Relaxed structures: amorphous Si23Ag20S57

A learned potential made each cell by melting and quenching, and DFT then relaxed it at 0 K.

A cell of the glass, with its volume free (20 Ag, 57 S and 23 Si atoms), relaxed in r2SCAN+rVV10:
100
Lattice="13.0897 0 0 0 13.0897 0 0 0 13.0897" pbc="T T T"
S 12.907 2.588 0.025
Si 12.864 8.846 0.324
S 12.284 6.782 0.555
S 6.185 10.051 0.836
Si 5.644 7.967 1.121
Si 4.086 10.26 1.309
Si 11.438 1.975 1.426
S 9.624 2.975 1.383
Ag 3.623 3.247 1.361
S 3.545 8.222 1.474
S 11.213 12.962 1.477
Ag 8.648 0.61 1.56
Ag 0.867 4.286 1.698
S 0.459 10.039 1.86
S 4.818 1.109 1.973
S 1.605 0.461 2.142
S 6.812 7.018 2.519
S 6.979 3.45 3.023
Ag 7.74 9.326 2.997
S 12.447 2.854 3.182
Si 3.4 13.077 3.189
S 3.844 11.018 3.291
Si 6.409 1.394 3.417
Ag 11.886 11.284 3.436
S 4.049 4.879 3.491
S 1.087 6.212 3.559
S 10.178 6.475 3.605
S 7.619 12.87 3.606
Ag 0.085 8.592 3.767
Si 0.657 1.275 3.895
Ag 9.503 3.966 3.916
S 9.785 9.987 4.128
Si 5.636 4.025 4.601
Si 2.828 6.182 4.702
Ag 11.912 5.198 4.848
S 2.086 2.54 4.871
Ag 6.502 7.459 4.992
Si 9.985 8.033 5.015
S 3.83 8.091 4.989
S 12.998 12.839 5.06
Si 3.361 0.929 5.377
S 5.411 1.909 5.352
S 9.937 2.054 5.77
S 12.013 7.916 5.896
S 6.256 5.091 6.21
Ag 8.846 10.879 6.268
Ag 8.035 3.482 6.436
S 8.526 7.807 6.5
S 12.891 3.855 6.639
Ag 11.022 12.868 6.705
S 2.735 5.693 6.809
S 1.242 10.475 6.806
Si 3.652 7.64 7.097
S 3.169 0.104 7.228
Si 11.123 2.961 7.297
Si 12.582 9.385 7.34
S 6.996 12.093 7.321
S 9.94 4.756 7.831
Ag 6.282 9.868 7.898
S 11.014 10.612 8.01
S 5.451 7.621 8.132
Si 2.177 9.137 8.183
Ag 0.382 5.627 8.333
Ag 1.931 1.896 8.389
S 11.524 1.399 8.653
Ag 9.01 8.936 8.679
S 7.948 1.919 8.924
S 0.396 8.15 8.898
S 4.736 3.102 8.987
Si 7.323 12.972 9.185
S 3.326 10.156 9.748
S 0.966 3.621 9.935
Si 9.588 5.16 9.863
S 7.572 5.749 9.865
S 4.163 4.734 10.118
S 11.005 6.718 10.28
S 8.952 12.131 10.314
S 5.539 12.942 10.367
Ag 4.854 8.34 10.52
Ag 11.668 10.74 10.454
Si 5.118 1.905 10.743
S 0.725 12.088 10.663
S 7.812 9.121 10.835
Ag 12.214 2.118 10.852
Si 8.303 2.251 10.994
S 9.941 3.603 11.285
Si 2.604 3.817 11.299
Si 2.006 10.61 11.44
Si 7.589 7.174 11.486
S 3.259 1.805 11.783
S 8.984 0.397 11.9
S 6.553 2.88 12.03
S 1.334 8.666 11.952
Si 10.704 7.329 12.323
S 5.633 6.832 12.354
S 10.97 9.475 12.497
Ag 12.587 12.656 12.618
S 3.221 11.566 12.931
S 2.522 5.017 13.018
S 8.908 6.574 13.081

A cell of the glass, with its volume free (20 Ag, 57 S and 23 Si atoms), relaxed in r2SCAN+rVV10:
100
Lattice="13.0549 0 0 0 13.0549 0 0 0 13.0549" pbc="T T T"
S 0.628 1.81 0.067
S 10.895 3.307 0.181
Ag 12.568 5.11 0.153
Ag 6.842 10.77 0.228
S 4.561 5.849 0.408
S 4.683 9.493 0.87
Ag 12.215 12.76 0.906
Si 8.097 0.642 0.998
Si 9.97 7.096 1.261
S 1.781 7.941 1.324
S 9.711 12.312 1.426
S 6.216 12.936 1.366
Ag 2.159 5.474 1.682
S 2.68 12.974 1.715
Si 9.691 3.755 1.802
S 9.278 9.031 1.763
S 8.64 5.627 2.042
Si 1.235 1.502 2.168
S 8.04 2.44 2.167
S 11.798 6.561 2.258
Ag 4.597 1.873 2.465
Si 0.223 8.055 2.64
S 2.264 3.264 2.815
S 12.474 10.011 2.883
Si 4.831 9.179 2.999
S 12.731 0.67 3.256
S 11.295 3.608 3.275
Si 10.384 9.81 3.423
S 4.454 7.099 3.474
S 9.681 11.868 3.482
S 6.471 10.063 3.88
S 3.013 9.992 3.959
Ag 5.968 12.524 4.007
S 0.941 7.233 4.619
Ag 1.164 4.637 4.661
Si 2.967 7.98 4.714
Ag 0.422 11.996 4.751
S 5.66 1.88 4.903
S 10.046 8.641 5.157
Si 10.748 3.392 5.254
Ag 6.533 4.128 5.281
Ag 3.54 11.881 5.604
S 2.42 1.083 5.671
S 9.252 1.935 5.684
S 3.517 4.369 6.008
Ag 6.265 8.759 6.055
S 12.691 3.051 6.19
S 7.013 6.318 6.201
Si 4.084 2.171 6.304
S 9.95 4.992 6.41
S 0.833 10.429 6.562
S 10.686 11.835 6.566
S 3.794 7.959 6.699
Si 9.758 9.924 6.918
Si 9.169 3.251 7.366
Si 3.584 5.908 7.504
S 7.811 10.09 7.471
S 4.994 11.496 7.631
Ag 1.322 0.297 7.693
Si 12.241 10.951 7.738
Si 12.211 3.508 8.247
Si 6.972 5.672 8.155
S 1.698 6.449 8.268
S 4.478 1.919 8.407
S 7.374 3.567 8.389
Ag 2.846 10.649 8.35
S 11.144 9.253 8.489
Si 5.623 0.116 8.715
S 7.784 0.283 8.659
S 10.529 2.31 8.817
S 11.803 5.456 9.005
S 4.993 5.635 9.062
S 12.619 12.512 9.229
S 0.945 3.052 9.329
S 8.228 6.956 9.383
Ag 6.558 9.143 9.591
Si 0.748 5.17 9.688
S 1.226 9.594 9.879
Si 7.659 12.65 10.7
S 4.372 8.308 10.833
Si 0.584 11.336 10.809
Ag 9.83 3.4 10.939
S 5.536 12.942 10.863
Ag 10.519 10.068 10.951
Ag 4.407 10.714 10.99
S 8.114 10.662 11.121
S 2.379 12.551 11.16
Ag 5.255 4.552 11.387
Si 8.221 6.362 11.501
S 1.167 5.889 11.592
S 7.704 4.407 11.809
S 8.722 0.952 11.991
Ag 1.763 8.48 11.989
S 10.252 6.952 12.161
Ag 2.602 4.07 12.256
S 12.385 10.871 12.382
S 4.104 2.221 12.638
Si 5.115 7.681 12.704
S 7.254 7.845 12.686
Si 2.527 0.861 12.83

A cell of the glass, with its volume free (20 Ag, 57 S and 23 Si atoms), relaxed in r2SCAN+rVV10:
100
Lattice="12.9739 0 0 0 12.9739 0 0 0 12.9739" pbc="T T T"
S 10.109 1.098 0.039
S 2.252 4.818 0.13
Ag 12.504 4.123 0.606
S 6.954 12.927 0.747
S 4.681 2.926 0.846
S 9.366 8.616 1.013
Ag 1.981 0.039 1.34
Ag 11.741 9.277 1.302
S 3.755 8.405 1.362
S 1.01 10.64 1.448
Ag 7.929 10.623 1.422
Si 8.722 0.626 1.63
S 7.561 5.614 1.788
Si 2.861 3.818 2.04
Ag 4.843 0.439 2.261
S 0.609 7.402 2.318
Si 8.982 7.174 2.448
Si 1.982 9.065 2.394
S 12.514 0.769 2.493
S 9.22 2.628 2.55
S 0.675 4.086 2.825
S 10.708 6.066 2.947
S 2.818 1.86 3.093
S 3.781 5.429 3.146
Si 7.778 4.023 3.24
S 9.335 12.263 3.158
S 5.219 11.191 3.436
Ag 12.315 11.397 3.382
Si 0.687 2.094 3.612
Si 12.125 7.335 3.946
S 6.065 2.995 3.978
S 7.847 8.183 3.993
S 2.646 9.021 4.46
S 11.516 9.311 4.526
Ag 7.277 12.237 4.507
Ag 10.758 1.166 4.618
Si 4.757 4.527 4.801
Si 3.808 10.812 4.909
S 8.616 4.788 5.051
S 2.505 12.396 5.344
Si 7.551 6.579 5.393
Ag 9.222 9.974 5.444
S 0.321 2.142 5.639
Ag 1.48 4.695 5.645
S 12.618 6.331 5.721
S 5.499 6.357 5.731
Ag 11.486 4.083 6.038
Ag 0.53 9.057 6.07
Ag 0.249 12.148 6.103
Ag 3.958 1.252 6.181
S 3.634 3.682 6.336
S 10.875 12.257 6.604
S 6.33 0.185 6.727
S 4.631 10.005 6.797
S 9.713 2.405 6.878
S 8.749 7.06 7.112
S 8.007 10.296 7.684
Si 6.075 11.31 7.699
Ag 2.072 10.605 7.849
Si 10.744 0.887 7.949
Ag 7.108 2.093 8.127
Ag 9.219 4.528 8.255
S 1.4 8.227 8.263
Si 7.674 8.289 8.492
S 12.771 1.301 8.628
S 6.695 4.482 8.607
S 11.235 9.842 8.674
S 11.35 6.526 8.949
S 5.64 7.964 8.96
Ag 4.487 1.222 9.113
Si 12.552 8.283 9.26
S 2.595 12.499 9.348
S 9.413 0.563 9.648
S 5.881 11.558 9.869
S 0.774 4.518 9.98
Si 12.594 2.757 10.136
S 4.148 3.396 10.308
S 10.616 3.516 10.293
S 8.542 7.775 10.371
Si 3.782 11.309 10.537
Si 6.183 4.213 10.602
Si 11.784 5.297 10.61
Si 11.384 10.277 10.747
S 3.198 9.266 10.821
Si 6.478 7.667 10.916
Ag 6.776 0.683 11.063
S 12.335 12.104 11.223
S 12.655 8.718 11.386
Si 10.298 12.665 11.434
S 9.446 10.728 11.586
S 7.392 3.001 11.767
S 5.732 5.945 11.839
S 1.977 1.463 12.039
S -0.001 2.049 12.172
Si 3.309 3.206 12.274
S 6.295 9.175 12.424
S 11.253 5.934 12.522
S 4.052 11.748 12.649
Si 4.211 9.595 12.659
Ag 9.131 4.588 12.768

A cell of the glass, with its volume free (20 Ag, 57 S and 23 Si atoms), relaxed in r2SCAN+rVV10:
100
Lattice="13.0432 0 0 0 13.0432 0 0 0 13.0432" pbc="T T T"
S 7.313 2.583 0.093
S 10.564 4.681 0.187
Ag 2.51 12.899 0.209
Si 7.45 9.978 0.466
S 11.187 11.964 0.533
S 0.653 6.26 0.561
S 4.216 6.487 0.744
Ag 11.23 9.105 0.778
Si 5.463 2.138 1.029
Si 2.382 7.477 0.973
S 5.434 9.859 1.15
Si 9.153 12.024 1.154
S 4.797 0.288 1.582
S 11.952 2.166 1.843
S 7.938 5.743 1.906
Si 12.126 0.045 2.095
S 8.566 0.761 2.124
S 8.581 10.285 2.278
S 1.041 12.329 2.295
S 2.187 2.827 2.495
Ag 9.692 3.908 2.493
Si 0.169 6.749 2.612
S 11.591 8.086 2.942
S 5.737 3.275 3.033
Ag 0.151 10.109 2.961
S 2.065 7.642 3.074
Ag 9.118 7.431 3.438
Si 6.754 5.322 3.513
S 12.665 5.109 3.849
Ag 5.901 12.406 3.751
Si 3.776 2.904 3.898
S 11.246 12.527 3.976
Si 9.446 0.637 4.067
S 3.72 10.65 4.137
Si 1.192 3.702 4.209
S 5.296 6.706 4.176
Ag 1.432 0.092 4.693
S 9.541 2.605 4.673
S 3.957 0.96 4.833
Ag 5.817 9.796 5.031
S 3.034 4.423 5.139
S 8.054 12.411 5.19
S 0.226 2.256 5.349
S 7.886 5.075 5.282
S 0.848 9.203 5.429
S 7.845 8.529 5.521
Si 6.68 6.75 5.855
Si 2.751 10.17 5.911
Ag 11.303 3.148 6.515
S 6.589 2.36 6.56
Si 4.766 1.301 6.828
S 11.238 11.03 6.925
Si 7.443 0.443 6.987
S 1.311 6.105 6.996
S 1.677 11.834 6.971
S 11.075 7.228 7.119
Si 0.111 10.313 7.108
S 3.985 9.199 7.293
Ag 9.403 9.322 7.416
S 5.582 12.441 7.461
S 5.911 6.257 7.736
Ag 11.207 0.223 7.944
S 3.24 2.01 8.034
Ag 0.623 3.938 7.952
S 9.741 4.15 8.089
Ag 3.452 6.72 8.104
Si 12.997 7.202 8.134
S 8.777 0.305 8.55
S 12.959 1.711 8.733
Si 10.533 5.943 8.757
Ag 6.979 8.119 8.798
S 0.549 9.124 8.861
Ag 4.057 4.01 9.173
Ag 2.167 0.089 9.252
Ag 3.664 10.549 9.3
S 8.285 10.009 9.574
Ag 8.871 2.56 9.828
S 12.44 5.897 9.777
S 6.272 2.612 9.86
S 9.024 6.648 10.074
Ag 5.668 0.214 10.171
S 2.938 5.722 10.534
Si 12.805 1.468 10.841
S 4.982 8.451 10.918
Si 9.266 8.689 10.879
S 0.782 12.734 11.284
S 11.22 9.187 11.374
S 4.127 11.689 11.413
S 10.728 1.591 11.507
S 6.407 5.53 11.542
Si 5.968 3.467 11.725
Si 4.511 6.462 11.659
S 0.519 3.147 11.926
Ag 11.53 6.769 12.161
Si 4.278 9.808 12.394
S 7.964 11.769 12.455
S 8.057 8.178 12.62
S 4.11 3.039 12.709
Si 11.661 2.969 12.881
S 2.245 9.337 12.959

A cell of the glass, with its volume free (20 Ag, 57 S and 23 Si atoms), relaxed in r2SCAN+rVV10:
100
Lattice="12.965 0 0 0 12.965 0 0 0 12.965" pbc="T T T"
Ag 1.275 11.241 0.071
S 2.53 1.769 0.213
Si 0.397 7.447 0.229
S 9.769 12.468 0.152
S 6.861 11.527 0.341
Si 11.812 0.1 0.422
S 11.157 7.168 0.402
Ag 3.053 4.503 0.938
Si 7.388 4.809 1.14
S 11.926 2.059 1.288
S 7.276 2.417 1.288
Si 4.942 11.442 1.335
Ag 4.678 2.185 1.528
S 9.576 4.343 1.471
Ag 3.78 7.257 1.522
Si 8.546 11.684 1.755
Si 10.908 5.867 2.098
S 12.688 12.009 2.061
S 0.853 8.096 2.269
S 4.801 9.559 2.412
S 9.203 9.828 2.356
S 12.618 4.756 2.705
S 4.49 12.874 2.652
Si 12.816 1.031 2.948
S 6.603 5.613 2.985
Ag 11.726 9.356 3.174
Si 7.533 1.865 3.347
S 2.989 5.544 3.321
Si 1.017 6.257 3.369
S 1.796 1.557 3.593
S 8.3 12.842 3.555
S 10.264 7.015 3.86
S 1.964 10.823 4.018
S 5.629 2.4 4.235
Si 3.965 10.243 4.291
S 8.732 3.185 4.499
Si 6.818 4.15 4.616
Ag 8.244 9.802 4.568
S 11.774 1.423 4.762
Ag 7.757 7.053 4.876
S 11.77 10.925 5.104
S 0.609 6.784 5.396
S 5.253 11.52 5.447
Si 0.82 1.605 5.497
Ag 4.024 5.749 5.648
Si 11.467 6.671 5.649
S 4.035 8.525 5.551
Si 0.7 10.87 5.77
S 6.427 5.272 6.277
S 11.236 4.727 6.542
S 1.586 3.139 6.627
S 7.334 8.83 6.625
Si 5.442 9.72 6.666
S 10.707 8.288 6.794
S 1.193 12.782 6.789
S 9.238 11.36 7.227
S 1.238 9.486 7.338
Ag 3.576 12.335 7.364
S 7.202 1.24 7.563
S 9.649 4.818 7.911
S 10.669 1.517 8.083
S 4.859 3.159 8.077
Ag 0.684 5.214 8.057
S 3.113 6.378 8.137
Si 8.857 0.264 8.196
Si 12.341 8.826 8.17
Ag 6.095 12.297 8.649
S 4.854 10.183 8.651
Ag 12.448 12.8 8.752
Ag 0.959 2.456 8.972
Si 4.278 4.982 9.093
Ag 6.517 8.264 9.212
Si 9.524 10.652 9.238
Si 10.347 3.266 9.334
Ag 10.059 6.94 9.352
S 12.643 7.163 9.356
S 11.679 10.47 9.431
S 2.747 0.664 9.819
S 6.198 5.829 9.783
Si 4.191 2.291 9.86
S 12.176 3.891 10.177
S 8.759 8.937 10.217
S 8.76 12.405 10.185
Ag 2.261 7.246 10.543
S 8.763 3.404 10.665
S 3.237 4.014 10.698
S 5.534 1.283 11.195
S 12.736 12.936 11.553
Ag 10.35 5.213 11.809
Si 3.617 0.539 11.882
Ag 0.473 2.563 11.857
Si 5.883 6.285 11.878
Ag 6.755 9.346 11.926
S 0.796 9.059 11.993
S 4.55 7.875 12.122
Ag 9.028 1.768 12.429
S 3.747 11.419 12.422
S 1.261 5.67 12.537
S 7.779 6.602 12.812
S 5.526 4.439 12.905

A cell of the glass, with its volume free (20 Ag, 57 S and 23 Si atoms), relaxed in r2SCAN+rVV10:
100
Lattice="12.9177 0 0 0 12.9177 0 0 0 12.9177" pbc="T T T"
Si 6.8 8.268 0.528
S 8.642 2.594 0.63
S 4.785 9.153 0.737
S 5.483 3.842 0.847
Ag 8.953 5.3 1.124
S 10.925 11.174 1.12
S 1.693 6.286 1.205
Si 12.433 9.713 1.248
Ag 12.204 4.212 1.294
S 2.854 12.401 1.291
S 8.413 9.358 1.428
Si 1.157 0.662 1.471
S 1.628 2.781 1.719
S 11.559 7.849 1.741
Ag 4.885 0.829 1.984
S 6.483 7.115 2.532
Si 8.182 2.156 2.7
Si 5.008 8.534 2.788
S 0.977 9.797 2.804
S 12.628 0.13 2.933
S 10.635 5.28 2.915
S 7.121 0.42 2.97
Si 2.24 6.405 3.19
Ag 9.782 10.794 3.323
Si 12.524 8.341 3.585
S 10.038 1.969 3.717
Si 2.438 2.912 3.725
S 7.494 3.982 3.671
S 5.459 10.467 3.683
Ag 3.154 11.639 3.725
S 3.379 4.778 3.988
S 3.383 8.021 4.02
S 3.978 1.588 4.226
Si 9.598 4.016 4.213
S 0.5 6.594 4.482
Si 0.298 0.662 4.911
S 0.627 2.82 4.947
S 11.345 9.407 4.94
Ag 8.326 0.576 5.441
Ag 5.643 3.171 5.397
S 8.374 10.981 5.412
S 8.624 6.898 5.696
Si 6.364 10.513 5.66
S 1.917 12.56 5.728
S 11.496 0.081 5.995
Ag 0.287 10.651 5.989
S 10.162 4.095 6.293
S 5.063 12.022 6.458
S 5.323 5.551 6.755
Ag 1.51 7.328 6.763
Ag 9.462 9.155 6.812
S 2.424 9.599 6.899
Si 6.922 6.905 6.965
S 5.929 8.881 7.048
S 7.178 2.008 7.097
Ag 10.421 1.83 7.378
Ag 0.713 3.06 7.426
Si 9.793 5.905 7.532
S 11.412 7.358 7.596
Si 5.929 0.521 7.81
S 4.071 1.731 8.164
S 1.29 5.298 8.276
Ag 3.724 6.591 8.444
Ag 11.923 12.215 8.373
S 9.632 11.028 8.703
S 8.015 6.438 8.779
Ag 5.044 4.035 8.918
Si 2.23 9.971 8.948
Si 12.384 6.063 9.046
S 0.609 1.265 9.234
S 0.053 10.002 9.175
S 10.734 4.76 9.266
Ag 8.486 8.852 9.458
Si 2.728 0.824 9.573
Ag 5.645 9.816 9.556
S 6.547 12.463 9.61
S 9.566 1.515 9.654
Si 8.743 12.519 9.856
S 3.393 8.581 10.004
S 3.131 11.705 9.961
S 6.987 3.463 10.84
S 0.163 6.956 10.879
S 4.303 5.652 11.034
Si 12.463 8.977 11.001
Si 0.764 2.001 11.347
S 2.905 1.965 11.379
S 10.401 8.756 11.465
S 7.199 9.559 11.574
S 12.727 3.792 11.729
Ag 10.63 2.252 11.82
Si 5.999 4.991 11.998
S 9.13 12.299 11.954
S 7.557 6.432 12.383
Ag 2.846 7.89 12.492
S 0.809 9.836 12.467
Si 9.169 10.252 12.542
S 5.816 0.496 12.647
S 12.855 0.473 12.591
Si 6.641 2.365 12.671
Ag 2.93 4.453 12.904
